Relaxed point defects in Sb8Se3S9 (P-1)

Each is one defect in a periodic cell, named by the atoms that it adds and removes. Nearby atoms may have rearranged, and its site needn't be the most stable one. Unless it was free, the lattice is the bulk crystal's, which may come from another functional.

One interstitial Cu atom (CuS36Sb32Se12, charge +2, atomic moments summing to 0.8 μB), loosely relaxed in r2SCAN+rVV10:
81
Lattice="3.897 -0.0726 11.6005 7.7452 11.2952 0.0063 -7.7472 11.2939 0.0051" pbc="T T T"
Sb -0.913 18.597 0.215
Sb -4.674 7.437 0.277
Sb -0.881 7.552 0.33
Sb 3.037 7.604 0.305
S -4.639 12.85 0.527
S 3.042 12.614 0.638
Se -0.877 12.713 0.697
Se -0.731 1.492 0.792
S 1.095 6.338 1.373
S 1.078 17.511 1.352
S -2.769 6.212 1.474
S -2.845 17.528 1.459
Sb -2.776 10.9 1.719
Sb 1.147 10.845 1.783
Sb 4.891 10.877 1.764
Sb 1.082 21.544 1.815
Cu 1.539 1.44 2.203
S -4.722 8.854 2.433
S 3.019 9.072 2.387
Se 6.788 8.835 2.53
Se -0.906 9.06 2.528
Se 0.899 14.693 3.341
Se 0.854 3.454 3.384
S -3.035 14.81 3.364
S 4.712 14.786 3.487
Sb -1.239 5.307 4.143
Sb 2.806 5.359 4.129
Sb -1.105 16.518 4.07
Sb 2.765 16.535 4.115
S -5.113 12.013 4.201
S 2.83 11.912 4.403
S -1.082 11.972 4.434
S 6.641 11.959 4.453
S 0.86 7.003 5.244
S 0.824 18.236 5.248
S -3.003 7.003 5.278
S 4.758 7.02 5.257
Sb -2.983 13.403 5.395
Sb 0.867 13.145 5.515
Sb 4.719 13.245 5.507
Sb 0.815 1.843 5.565
Sb 2.792 9.38 6.106
Sb 2.79 20.604 6.141
Sb -1.1 9.292 6.179
Sb 6.662 9.297 6.174
S 2.826 4.287 6.348
S -1.16 15.383 6.272
S 6.658 15.511 6.355
S 2.795 15.558 6.387
S -3.06 10.565 7.211
S 0.843 10.601 7.235
S 4.732 10.572 7.238
S 8.637 10.619 7.213
Sb 0.811 6.019 7.509
Sb 4.689 5.985 7.499
Sb 4.728 17.184 7.505
Sb 0.797 17.281 7.514
S -1.074 7.732 8.17
S 6.686 7.762 8.166
Se 2.785 7.819 8.279
Se 2.753 19.05 8.274
Se 5.017 13.4 9.145
Se -2.755 13.488 9.096
S 1.115 13.413 9.241
S 8.901 13.377 9.345
Sb 3.099 0.402 9.946
Sb 3.044 11.63 9.872
Sb -0.751 11.67 9.9
Sb 7.058 11.553 9.965
S -0.813 16.26 10.143
S 2.978 4.938 10.179
S 3.057 16.189 10.202
S 6.945 16.183 10.178
Se -2.733 9.603 10.936
Se 4.968 9.726 10.988
S 1.057 9.84 11.081
S 8.9 9.854 11.103
Sb 4.982 3.788 11.237
Sb 1.024 14.899 11.303
Sb 5.005 14.955 11.295
Sb 8.863 14.955 11.355

One interstitial Mg atom (MgS36Sb32Se12, charge +2), loosely relaxed in r2SCAN+rVV10:
81
Lattice="3.897 -0.0726 11.6005 7.7452 11.2952 0.0063 -7.7472 11.2939 0.0051" pbc="T T T"
Sb -0.979 7.404 0.283
Sb -4.824 7.511 0.322
Sb 2.93 7.59 0.338
Sb -1.008 18.747 0.325
S -4.938 12.847 0.366
S 2.886 12.635 0.571
Se -0.985 12.736 0.65
Se 6.798 12.74 0.665
S 0.982 6.3 1.412
S 0.964 17.561 1.416
S -2.901 6.214 1.458
S -2.929 17.555 1.473
Sb -2.917 10.67 1.729
Sb 1.012 10.873 1.739
Sb 4.75 10.917 1.71
Sb 0.937 22.007 1.757
S -4.841 8.979 2.398
S 2.896 9.092 2.38
Se -1.005 9.016 2.494
Se 6.753 9.028 2.504
Mg -4.641 13.387 2.648
Se 1.02 3.432 3.363
Se 0.994 14.716 3.367
S -2.886 14.782 3.505
S 4.856 14.779 3.471
Sb 2.959 16.472 4.085
Sb -1.084 5.391 4.174
Sb 2.927 5.402 4.203
Sb -0.814 16.693 4.161
S 2.926 11.926 4.413
S 6.79 11.966 4.446
S -4.799 11.914 4.542
S -0.953 11.965 4.459
S -2.867 6.976 5.277
S 0.97 6.991 5.274
S 4.858 7.069 5.305
S 0.978 18.251 5.265
Sb 1.006 13.153 5.543
Sb 4.847 13.252 5.491
Sb 0.923 1.924 5.572
Sb -2.786 13.328 5.581
Sb 2.924 9.372 6.126
Sb -0.962 9.3 6.178
Sb 6.789 9.306 6.17
Sb 2.921 20.631 6.194
S -0.985 15.522 6.331
S 6.793 15.499 6.34
S 2.928 4.296 6.399
S 2.923 15.543 6.378
S 4.859 10.566 7.239
S 8.743 10.6 7.248
S -2.895 10.564 7.26
S 0.945 10.599 7.259
Sb 4.852 6.009 7.543
Sb 4.867 17.207 7.54
Sb 0.952 5.994 7.56
Sb 0.929 17.251 7.551
S -0.969 7.736 8.169
S 6.813 7.756 8.173
Se 2.882 7.826 8.293
Se 2.898 19.051 8.295
Se -2.898 13.444 9.047
Se 4.906 13.429 9.129
S 1.015 13.417 9.187
S 8.73 13.402 9.251
Sb -0.838 11.576 9.794
Sb 2.93 11.664 9.85
Sb 6.876 11.561 9.909
Sb 10.627 11.661 9.863
S 6.813 4.951 10.111
S 2.858 4.93 10.17
S 2.939 16.218 10.178
S 6.799 16.225 10.157
Se -2.854 9.724 10.938
Se 4.846 9.745 10.962
S 0.942 9.824 11.023
S 8.746 9.824 11.074
Sb 4.878 3.665 11.202
Sb 0.961 14.936 11.205
Sb 8.703 14.93 11.281
Sb 4.869 14.978 11.285

One interstitial Mg atom (MgS36Sb32Se12), loosely relaxed in r2SCAN+rVV10:
81
Lattice="3.897 -0.0726 11.6005 7.7452 11.2952 0.0063 -7.7472 11.2939 0.0051" pbc="T T T"
Sb -4.905 7.535 0.35
Sb -1.112 18.627 0.294
Sb -1.125 7.46 0.375
S -4.903 12.755 0.522
S 2.817 12.661 0.661
Se -1.036 12.799 0.687
Se 6.728 12.85 0.658
Mg 2.385 7.771 1.045
S 4.691 6.298 1.402
S 0.648 6.148 1.455
S -3.057 6.264 1.51
S 0.974 17.562 1.47
Sb -3.059 10.913 1.745
Sb 4.69 10.962 1.826
Sb 0.877 22.07 1.807
Sb 0.927 10.892 1.931
S -4.932 9.093 2.385
Se 6.669 9.042 2.492
Se -1.111 9.074 2.547
S 2.849 9.335 2.75
Se 0.992 3.414 3.368
Se 0.988 14.714 3.383
S 4.931 14.748 3.446
S -2.898 14.796 3.456
Sb -0.907 5.247 4.094
Sb 2.996 5.313 4.112
Sb -0.97 16.571 4.062
Sb 2.927 16.566 4.075
S -4.795 11.98 4.403
S -0.953 11.98 4.424
S 6.884 11.956 4.475
S 2.924 12.062 4.564
S 1.056 18.224 5.127
S 4.841 6.999 5.232
S 1.017 7.033 5.253
S -2.896 7.098 5.283
Sb -2.875 13.262 5.474
Sb 1.058 1.928 5.565
Sb 0.943 13.221 5.599
Sb 4.785 13.504 5.583
Sb 6.817 9.755 5.887
Sb -0.941 9.301 6.13
Sb 2.956 9.411 6.149
Sb 2.95 20.638 6.078
S 3.009 15.469 6.315
S -0.975 15.56 6.315
S 2.911 4.277 6.354
S 6.804 15.559 6.384
S -2.883 10.58 7.18
S 0.983 10.618 7.245
S 8.728 10.64 7.243
S 4.927 10.618 7.265
Sb 0.97 17.316 7.433
Sb 4.866 5.943 7.462
Sb 0.992 6.043 7.512
Sb 4.926 17.346 7.512
S 6.823 7.68 7.98
S -0.939 7.793 8.169
Se 2.894 19.152 8.244
Se 2.947 7.841 8.305
Se -2.963 13.456 9.095
Se 4.828 13.446 9.177
S 1.032 13.371 9.261
S 8.6 13.403 9.288
Sb -0.989 11.565 9.928
Sb 2.854 11.645 9.915
Sb 10.535 11.676 9.894
Sb 6.774 11.564 10.015
S -0.953 16.004 9.978
S 6.741 16.286 10.139
S 2.773 4.895 10.201
S 2.902 16.209 10.307
Sb 7.635 7.031 10.42
Se -2.967 9.792 10.959
S 0.898 9.89 11.08
Se 4.888 9.657 11.194
S 8.696 9.926 11.157
Sb 4.706 3.633 11.308
Sb 8.601 14.941 11.292
Sb 4.873 15.024 11.329
Sb 0.946 14.749 11.351

One interstitial Mg atom (MgS36Sb32Se12, charge +1, atomic moments summing to 0.5 μB), relaxed in r2SCAN+rVV10:
81
Lattice="3.897 -0.0726 11.6005 7.7452 11.2952 0.0063 -7.7472 11.2939 0.0051" pbc="T T T"
Sb -0.988 7.4 0.259
Sb -4.823 7.528 0.305
Sb -0.991 18.735 0.293
Sb 2.934 7.554 0.354
S -4.861 13.075 0.365
S 2.89 12.605 0.593
Se -1.006 12.735 0.657
Se 6.816 12.748 0.67
S 0.981 6.327 1.447
S 0.969 17.563 1.406
S -2.905 6.222 1.453
S -2.922 17.579 1.515
Sb -2.92 10.675 1.681
Sb 1.002 10.885 1.735
Sb 4.768 10.92 1.719
Sb 0.959 21.975 1.724
S -4.84 8.969 2.396
S 2.899 9.118 2.372
Se -1.024 9.029 2.5
Se 6.782 9.03 2.518
Mg -4.711 13.412 2.674
Se 0.97 3.443 3.411
Se 1.012 14.68 3.359
S -2.891 14.759 3.524
S 4.853 14.775 3.479
Sb 2.948 16.442 4.094
Sb -1.076 5.402 4.186
Sb 2.928 5.392 4.213
Sb -0.831 16.65 4.17
S 2.946 11.91 4.429
S -4.835 11.911 4.544
S -0.951 11.958 4.454
S 6.793 11.963 4.452
S -2.869 6.987 5.285
S 0.981 6.983 5.265
S 4.886 7 5.294
S 0.959 18.228 5.274
Sb 4.859 13.252 5.503
Sb 0.916 1.912 5.602
Sb 0.99 13.142 5.567
Sb -2.774 13.304 5.599
Sb 2.963 9.402 6.043
Sb 2.881 20.6 6.134
Sb -0.96 9.31 6.179
Sb 6.788 9.299 6.181
S -0.971 15.468 6.339
S 2.929 4.289 6.414
S 2.925 15.542 6.397
S 6.778 15.52 6.358
S -2.919 10.544 7.225
S 0.976 10.592 7.234
S 4.865 10.562 7.239
S 8.732 10.585 7.248
Sb 0.977 6.012 7.571
Sb 4.847 5.997 7.564
Sb 0.946 17.242 7.564
Sb 4.874 17.222 7.554
S -0.955 7.745 8.173
S 6.806 7.743 8.182
Se 2.912 7.837 8.257
Se 2.885 19.064 8.276
Se -2.908 13.49 9.039
Se 4.886 13.416 9.125
S 1.009 13.442 9.152
S 8.729 13.387 9.274
Sb -0.893 11.693 9.515
Sb 2.894 11.624 9.874
Sb 6.851 11.571 9.913
Sb 10.624 11.634 9.889
S 6.805 16.23 10.141
S 2.833 4.942 10.191
S 6.813 4.945 10.182
S 2.983 16.247 10.178
Se -2.833 9.719 10.909
Se 4.842 9.742 10.964
S 0.932 9.81 10.994
S 8.756 9.844 11.071
Sb 4.935 3.606 11.296
Sb 0.924 14.866 11.268
Sb 4.864 15.008 11.268
Sb 8.713 14.957 11.282

One interstitial Zn atom (S36Sb32Se12Zn, charge +2), relaxed in r2SCAN+rVV10:
81
Lattice="3.897 -0.0726 11.6005 7.7452 11.2952 0.0063 -7.7472 11.2939 0.0051" pbc="T T T"
Sb -0.97 7.446 0.301
Sb -4.811 7.539 0.325
Sb 2.942 7.587 0.316
Sb -0.992 18.777 0.322
S -4.911 12.769 0.525
S 2.903 12.659 0.55
Se -0.98 12.739 0.662
Se 6.802 12.755 0.652
S 1.002 6.296 1.393
S 0.968 17.571 1.406
S -2.893 6.232 1.455
S -2.924 17.556 1.453
Sb -2.898 10.728 1.736
Sb 1.031 10.858 1.736
Sb 4.774 10.918 1.701
Sb -6.779 10.728 1.755
S -4.837 9.006 2.395
S 2.912 9.089 2.363
Se -0.966 9.018 2.5
Se 6.74 9.029 2.501
Zn -4.69 13.527 2.691
Se 0.999 3.437 3.316
Se 0.985 14.71 3.344
S -2.914 14.758 3.435
S 4.851 14.769 3.446
Sb 2.96 16.452 4.05
Sb -1.099 5.4 4.148
Sb -0.816 16.709 4.127
Sb 2.912 5.425 4.177
S -4.817 11.942 4.401
S 2.914 11.927 4.419
S -0.952 11.966 4.447
S 6.767 11.961 4.424
S 0.965 18.238 5.229
S -2.877 6.965 5.253
S 0.96 6.986 5.25
S 4.845 7.067 5.277
Sb 0.913 1.91 5.518
Sb 0.995 13.176 5.536
Sb -2.799 13.324 5.523
Sb 4.833 13.258 5.484
Sb 6.778 9.31 6.141
Sb 2.904 9.386 6.121
Sb -0.973 9.311 6.166
Sb 2.917 20.628 6.156
S -1.017 15.5 6.276
S 2.913 15.528 6.345
S 6.796 15.497 6.31
S 2.916 4.307 6.37
S -2.92 10.575 7.229
S 4.853 10.563 7.226
S 8.75 10.61 7.2
S 0.923 10.6 7.27
Sb 0.944 5.98 7.537
Sb 4.832 6.005 7.518
Sb 0.916 17.244 7.522
Sb 4.868 17.196 7.517
S -0.99 7.723 8.144
S 6.812 7.751 8.141
Se 2.874 7.817 8.283
Se 2.882 19.039 8.256
Se -2.841 13.443 9.075
Se 4.898 13.437 9.103
S 1.002 13.423 9.229
S 8.748 13.407 9.229
Sb -0.822 11.62 9.843
Sb 6.881 11.584 9.896
Sb 2.937 11.665 9.868
Sb 10.658 11.659 9.862
S 6.826 4.96 10.116
S 6.804 16.23 10.145
S 2.895 4.919 10.172
S 2.921 16.214 10.18
Se -2.853 9.729 10.942
Se 4.858 9.75 10.95
S 0.974 9.816 11.046
S 8.757 9.844 11.055
Sb 4.888 3.693 11.229
Sb 0.969 14.962 11.249
Sb 8.714 14.914 11.26
Sb 4.877 14.978 11.267

One interstitial Zn atom (S36Sb32Se12Zn), relaxed in r2SCAN+rVV10:
81
Lattice="3.897 -0.0726 11.6005 7.7452 11.2952 0.0063 -7.7472 11.2939 0.0051" pbc="T T T"
Sb 2.91 7.701 0.233
Sb -4.867 7.593 0.309
Sb -1.096 7.581 0.293
Sb -1.016 18.879 0.293
S 2.86 12.713 0.524
S -4.89 12.683 0.606
Se 6.695 12.745 0.641
Se -1.025 12.835 0.661
S 0.907 6.331 1.317
S -2.98 6.309 1.449
S 4.767 6.356 1.369
S 0.953 17.629 1.382
Sb 4.745 10.894 1.679
Sb -3.044 10.985 1.722
Sb 0.939 10.848 1.761
Sb -6.786 10.863 1.754
S -4.885 9.12 2.349
S 2.805 9.068 2.341
Se -1.033 9.07 2.481
Se 6.708 9.058 2.492
Se 0.94 3.446 3.329
S -2.896 14.88 3.29
Se 1.061 14.686 3.377
S 4.832 14.809 3.424
Sb 2.997 5.307 3.968
Sb -0.964 16.487 4.04
Sb -0.953 5.27 4.071
Sb 2.897 16.514 4.054
S 3.065 11.848 4.296
S 6.686 11.938 4.307
S -5.056 11.894 4.382
S -0.701 11.88 4.379
Zn -3.672 13.628 5.05
S 4.87 6.951 5.191
S 0.984 6.995 5.251
S -2.853 7.184 5.31
S 0.992 18.368 5.254
Sb 4.848 13.234 5.404
Sb 0.837 1.764 5.482
Sb 1.156 12.908 5.58
Sb 2.797 20.609 6.001
Sb -0.886 9.045 6.05
Sb 3.001 9.341 6.109
Sb 6.731 9.253 6.142
S 2.967 4.192 6.196
S -0.891 15.569 6.32
S 6.713 15.593 6.335
S 2.957 15.67 6.377
Sb -1.864 12.685 6.582
S -2.832 10.424 7.194
S 1.106 10.584 7.173
S 4.872 10.59 7.246
S 8.627 10.593 7.169
Sb 4.882 5.881 7.42
Sb 0.928 5.983 7.508
Sb 0.946 17.317 7.486
Sb 4.818 17.288 7.478
S 6.733 7.726 8.131
S -0.852 7.748 8.179
Se 2.925 7.763 8.238
Se 2.868 19.192 8.247
Se 4.826 13.497 9.093
Se -2.978 13.459 9.226
S 8.689 13.455 9.216
S 0.912 13.479 9.26
Sb 10.561 11.667 9.848
Sb -0.954 11.677 9.916
Sb 2.803 11.719 9.865
Sb 6.754 11.672 9.869
S 6.726 4.976 10.118
S 6.775 16.264 10.136
S 2.856 4.946 10.185
S 2.857 16.233 10.2
Se -2.94 9.777 10.944
Se 4.783 9.795 10.943
S 8.657 9.774 11.047
S 0.965 9.899 11.084
Sb 8.649 14.927 11.263
Sb 0.913 14.992 11.302
Sb 4.837 15.033 11.281
Sb 4.819 3.961 11.407

One interstitial Zn atom (S36Sb32Se12Zn, charge +1, atomic moments summing to 0.6 μB), relaxed in r2SCAN+rVV10:
81
Lattice="3.897 -0.0726 11.6005 7.7452 11.2952 0.0063 -7.7472 11.2939 0.0051" pbc="T T T"
Sb 2.932 7.712 0.226
Sb -4.853 7.559 0.33
Sb -1.08 7.579 0.306
Sb -1.005 18.851 0.312
S 2.866 12.712 0.515
S -4.868 12.645 0.613
Se 6.725 12.732 0.629
Se -1.019 12.832 0.655
S 0.941 6.321 1.304
S 4.779 6.353 1.37
S 0.956 17.607 1.407
S -2.965 6.288 1.461
Sb 4.766 10.91 1.671
Sb -3.029 10.951 1.735
Sb 0.962 10.833 1.752
Sb -6.768 10.857 1.752
S 2.831 9.073 2.338
S -4.879 9.107 2.366
Se -1.006 9.053 2.5
Se 6.715 9.068 2.483
S -2.876 14.941 3.24
Se 0.917 3.464 3.325
Se 1.053 14.695 3.372
S 4.824 14.819 3.446
Sb 2.982 5.39 3.984
Sb -0.971 16.5 4.039
Sb -0.965 5.273 4.068
Sb 2.942 16.532 4.068
S -5.075 11.911 4.349
S 3.032 11.889 4.316
S 6.659 11.945 4.306
S -0.73 11.873 4.449
Zn -3.823 13.719 4.883
S 4.848 6.965 5.191
S 0.988 7 5.266
S -2.895 7.157 5.321
S 1.009 18.437 5.294
Sb 4.841 13.237 5.442
Sb 0.809 1.78 5.47
Sb 1.162 13.023 5.531
Sb 2.763 20.46 6.021
Sb -0.836 9.088 6.082
Sb 6.705 9.291 6.132
Sb 2.97 9.354 6.133
S 2.962 4.196 6.178
S -0.892 15.581 6.315
S 6.712 15.599 6.341
S 2.925 15.659 6.382
Sb -2.065 12.676 6.487
S 8.616 10.574 7.144
S -2.795 10.426 7.226
S 1.061 10.58 7.214
S 4.84 10.616 7.255
Sb 4.869 5.913 7.438
Sb 0.919 5.983 7.527
Sb 0.924 17.332 7.516
Sb 4.821 17.252 7.485
S 6.704 7.741 8.125
S -0.868 7.728 8.182
Se 2.917 7.771 8.256
Se 2.875 19.183 8.301
Se 4.838 13.496 9.094
Se -2.91 13.424 9.192
S 8.708 13.44 9.201
S 0.922 13.452 9.238
Sb 10.588 11.652 9.836
Sb 2.823 11.733 9.856
Sb 6.785 11.663 9.86
Sb -0.929 11.583 9.96
S 6.748 4.987 10.084
S 6.792 16.253 10.146
S 2.882 4.929 10.175
S 2.864 16.229 10.198
Se -2.927 9.761 10.946
Se 4.798 9.783 10.946
S 8.684 9.796 11.039
S 0.983 9.861 11.099
Sb 8.67 14.904 11.258
Sb 0.92 14.969 11.264
Sb 4.842 15.018 11.279
Sb 4.854 3.968 11.385

One interstitial C atom (CS36Sb32Se12, charge +2), loosely relaxed in r2SCAN+rVV10:
81
Lattice="3.897 -0.0726 11.6005 7.7452 11.2952 0.0063 -7.7472 11.2939 0.0051" pbc="T T T"
Sb -4.805 7.543 0.331
Sb -0.997 7.474 0.35
Sb -1 18.805 0.342
Sb 2.918 7.565 0.357
S -4.857 12.674 0.541
S 2.893 12.65 0.513
Se 6.738 12.769 0.598
Se -0.965 12.756 0.666
S 0.962 6.26 1.434
S 0.995 17.57 1.403
S -2.939 6.237 1.466
S -2.926 17.562 1.481
Sb 0.98 10.816 1.744
Sb -2.965 10.914 1.687
Sb 4.726 10.878 1.661
Sb -6.738 10.816 1.756
S -4.855 9.082 2.37
S 2.886 9.072 2.394
Se 6.761 9.044 2.495
Se -1.011 9.052 2.497
Se 0.976 3.359 3.404
Se 0.974 14.708 3.352
S 4.869 14.716 3.404
S -2.81 14.821 3.51
Sb 2.903 16.479 4.043
Sb -0.876 5.213 4.082
Sb 3.011 5.332 4.122
Sb -0.954 16.542 4.11
S -0.876 11.93 4.334
S -4.625 12.03 4.341
S 6.55 11.517 4.486
S 2.874 12.003 4.537
S 0.982 6.894 5.215
S 4.818 7.025 5.295
S -2.927 7.184 5.329
S 1.119 18.244 5.289
C 7.857 11.716 5.478
Sb -2.722 13.168 5.471
Sb 1.475 2.073 5.626
Sb 0.942 13.171 5.586
Sb 4.658 13.571 5.581
Sb 3.166 20.341 5.999
Sb 6.521 9.01 6.062
Sb -0.854 9.33 6.099
Sb 2.851 9.455 6.094
S 3.008 15.414 6.311
S 3.055 4.404 6.426
S -0.938 15.635 6.412
S 6.673 15.587 6.368
S 8.303 10.759 6.825
S -2.787 10.532 7.093
S 4.807 10.423 7.258
S 0.973 10.655 7.285
Sb 1.022 6.004 7.54
Sb 4.834 5.946 7.566
Sb 0.906 17.344 7.583
Sb 5.001 17.375 7.592
S -0.888 7.784 8.151
S 6.859 7.764 8.214
Se 2.846 7.827 8.26
Se 2.857 19.261 8.316
Se -2.881 13.426 9.084
Se 4.868 13.441 9.089
S 0.993 13.421 9.243
S 8.696 13.413 9.176
Sb 10.635 11.652 9.822
Sb -0.881 11.604 9.895
Sb 2.868 11.65 9.878
Sb 6.802 11.609 9.86
S 6.811 4.937 10.137
S 6.765 16.274 10.098
S 2.903 4.898 10.178
S 2.899 16.216 10.188
Se 4.842 9.727 10.954
Se -2.909 9.762 10.955
S 0.99 9.837 11.044
S 8.718 9.767 11.058
Sb 4.874 3.68 11.243
Sb 8.685 14.89 11.208
Sb 0.959 14.922 11.278
Sb 4.866 15.042 11.255

One interstitial C atom (CS36Sb32Se12, charge +4), relaxed in r2SCAN+rVV10:
81
Lattice="3.897 -0.0726 11.6005 7.7452 11.2952 0.0063 -7.7472 11.2939 0.0051" pbc="T T T"
Sb 2.877 7.59 0.212
Sb -4.646 7.534 0.258
Sb -0.941 7.587 0.287
Sb -0.706 19.158 0.256
S -4.782 12.598 0.536
S 3.087 12.948 0.47
Se 6.887 12.798 0.64
Se -0.922 12.735 0.708
S 1.073 17.699 1.313
S -2.788 6.303 1.443
S 1.018 6.358 1.363
Sb 5.044 11.119 1.639
S 4.634 6.423 1.795
Sb -6.581 10.869 1.796
Sb -3.004 10.86 1.758
Sb 0.732 11.029 1.872
S -4.784 9.064 2.351
Se -0.946 9.075 2.532
Se 6.872 9.185 2.507
S 3.139 8.816 2.57
C 4.214 7.57 3.023
Se 0.993 14.647 3.314
Se 0.9 3.306 3.352
S -2.981 14.616 3.401
S 4.8 14.75 3.412
Sb -0.953 16.398 4.006
Sb -1.018 5.258 4.137
Sb 2.895 16.555 4.096
Sb 2.805 4.932 4.151
S -4.903 11.842 4.422
S -0.944 11.883 4.402
S 6.714 11.902 4.425
S 2.849 11.925 4.475
S 4.746 7.364 4.616
S 0.868 18.198 5.164
S 0.89 6.888 5.257
S -2.965 7.003 5.286
Sb -2.918 13.169 5.454
Sb 4.791 13.356 5.48
Sb 0.895 1.702 5.566
Sb 0.908 13.158 5.559
Sb 2.856 9.502 6.023
Sb 2.882 20.58 6.123
Sb -1 9.205 6.191
Sb 6.714 9.33 6.171
S -1.135 15.505 6.256
S 2.878 15.498 6.323
S 6.672 15.478 6.358
S 2.866 4.108 6.485
S -2.943 10.518 7.206
S 4.778 10.564 7.248
S 8.645 10.586 7.245
S 0.923 10.564 7.291
Sb 0.688 17.276 7.45
Sb 0.734 5.973 7.529
Sb 4.665 17.199 7.507
Sb 4.451 5.662 7.92
S 6.614 7.672 8.073
S -1.056 7.703 8.204
Se 2.818 7.737 8.168
Se 2.737 19.055 8.283
Se 4.887 13.499 9.141
Se -2.718 13.447 9.151
S 8.848 13.46 9.154
S 1.112 13.368 9.262
Sb -0.712 11.6 9.849
Sb 6.958 11.725 9.844
Sb 10.725 11.673 9.803
Sb 3.07 11.601 9.857
S 3.19 5.002 10.091
S 6.807 16.212 10.195
S -0.781 16.311 10.263
S 2.852 16.251 10.266
Se -2.837 9.69 10.961
S 8.802 9.95 11.044
S 1.076 9.84 11.078
Se 5.051 9.848 11.122
Sb 5.001 3.769 11.301
Sb 8.605 14.772 11.278
Sb 1.041 14.856 11.265
Sb 4.85 15.096 11.334

One interstitial C atom (CS36Sb32Se12), loosely relaxed in r2SCAN+rVV10:
81
Lattice="3.897 -0.0726 11.6005 7.7452 11.2952 0.0063 -7.7472 11.2939 0.0051" pbc="T T T"
Sb -4.789 7.565 0.23
Sb -0.976 18.838 0.327
Sb -0.933 7.443 0.354
Sb 2.95 7.554 0.368
S -4.831 12.583 0.525
S 2.942 12.691 0.544
Se -0.935 12.757 0.652
Se 6.807 12.779 0.674
S 1.018 17.605 1.341
S -2.911 17.528 1.448
S 1.035 6.225 1.462
S -2.883 6.269 1.455
Sb -6.684 10.802 1.728
Sb -2.962 10.916 1.674
Sb 4.798 10.872 1.732
Sb 0.973 10.83 1.791
S -4.81 9.058 2.295
S 2.926 9.065 2.4
Se -0.957 9.033 2.491
Se 6.764 9.022 2.523
Se 0.946 14.72 3.361
Se 1.346 3.193 3.489
S -2.925 14.811 3.508
S 4.842 14.804 3.479
Sb 2.9 5.333 4.012
S -5.076 11.632 4.012
Sb 2.96 16.52 4.085
Sb -0.913 16.554 4.15
Sb -1.001 5.315 4.237
S -0.748 11.83 4.351
S 2.945 11.951 4.365
S 6.746 12.014 4.379
C 2.179 1.869 4.753
S -2.793 6.958 5.152
S 0.99 6.974 5.237
S 0.964 18.302 5.217
S 4.924 7.249 5.366
Sb 0.973 13.087 5.519
Sb 4.814 13.213 5.453
Sb -3.56 13.681 5.607
Sb -0.913 9.65 5.881
Sb 3.04 20.724 5.908
Sb 6.693 9.11 6.061
Sb 2.901 9.377 6.106
Sb 8.24 12.865 6.197
S 3.035 4.507 6.385
S -1.002 15.613 6.413
S 2.914 15.619 6.374
S 6.78 15.602 6.449
S 4.854 10.574 7.138
S 8.925 10.646 7.144
S -2.869 10.675 7.057
S 0.957 10.672 7.238
Sb 1.032 17.296 7.48
Sb 4.925 17.36 7.511
Sb 4.948 6.097 7.583
Sb 0.842 6.202 7.603
S -0.982 7.852 8.102
Se 2.944 19.199 8.141
S 6.891 7.862 8.193
Se 2.87 7.926 8.315
Se -2.829 13.412 9.092
Se 4.922 13.442 9.103
S 1.003 13.388 9.231
S 8.807 13.434 9.289
Sb -0.839 11.523 9.866
Sb 2.941 11.647 9.861
Sb 6.858 11.595 9.919
Sb 10.676 11.652 9.894
S 6.828 4.951 10.096
S 6.844 16.22 10.146
S 2.962 4.9 10.22
S 2.913 16.204 10.151
Se -2.869 9.646 10.883
Se 4.894 9.764 10.947
S 1.045 9.816 11.016
S 8.753 9.803 11.087
Sb 4.922 3.669 11.244
Sb 0.978 14.943 11.226
Sb 8.754 14.905 11.336
Sb 4.894 15.013 11.258

One interstitial C atom (CS36Sb32Se12, charge +1, atomic moments summing to 0.5 μB), loosely relaxed in r2SCAN+rVV10:
81
Lattice="3.897 -0.0726 11.6005 7.7452 11.2952 0.0063 -7.7472 11.2939 0.0051" pbc="T T T"
Sb -4.808 7.532 0.324
Sb 2.916 7.559 0.343
Sb -1.001 18.806 0.325
Sb -0.997 7.477 0.36
S 2.899 12.64 0.523
S -4.858 12.65 0.554
Se 6.748 12.745 0.618
Se -0.972 12.753 0.663
S 0.971 6.257 1.428
S 0.986 17.572 1.391
S -2.935 6.236 1.473
S -2.929 17.556 1.459
Sb 0.978 10.815 1.744
Sb -2.978 10.9 1.691
Sb 4.746 10.855 1.687
Sb -6.755 10.816 1.767
S -4.857 9.072 2.359
S 2.883 9.062 2.387
Se -1.005 9.043 2.505
Se 6.754 9.023 2.493
Se 1.028 3.367 3.427
Se 0.978 14.729 3.357
S 4.855 14.722 3.453
S -2.834 14.824 3.505
Sb -0.923 5.203 4.14
Sb 2.981 5.331 4.134
Sb -0.965 16.546 4.101
Sb 2.934 16.515 4.089
S -0.853 11.936 4.337
S -4.574 11.959 4.302
S 6.533 11.678 4.469
S 2.874 11.978 4.485
S 0.966 6.91 5.239
S -2.892 7.096 5.284
S 4.828 7.075 5.303
S 1.055 18.317 5.25
Sb -2.719 13.143 5.448
C 7.866 11.811 5.513
Sb 4.747 13.373 5.546
Sb 1.536 2.06 5.636
Sb 0.973 13.205 5.562
Sb 6.532 9.048 6.043
Sb 3.067 20.462 5.964
Sb -0.897 9.3 6.131
Sb 2.836 9.435 6.119
S 2.951 15.499 6.34
S 6.731 15.507 6.392
S -0.947 15.639 6.395
S 3.067 4.463 6.455
S 8.382 10.749 6.786
S -2.833 10.55 7.112
S 4.783 10.466 7.255
S 0.942 10.65 7.28
Sb 0.953 17.345 7.517
Sb 4.941 17.325 7.534
Sb 1.014 6 7.552
Sb 4.856 6.003 7.562
S -0.93 7.764 8.155
S 6.874 7.812 8.175
Se 2.84 7.845 8.292
Se 2.881 19.249 8.264
Se -2.883 13.425 9.09
Se 4.876 13.426 9.105
S 0.98 13.409 9.246
S 8.708 13.41 9.202
Sb 10.638 11.652 9.83
Sb -0.885 11.588 9.901
Sb 2.873 11.639 9.874
Sb 6.82 11.596 9.866
S 6.801 4.933 10.126
S 6.782 16.247 10.124
S 2.904 4.893 10.188
S 2.893 16.197 10.18
Se -2.911 9.748 10.964
Se 4.836 9.727 10.953
S 0.988 9.823 11.042
S 8.72 9.763 11.068
Sb 8.687 14.893 11.238
Sb 4.876 3.686 11.251
Sb 0.953 14.921 11.273
Sb 4.86 15.015 11.261
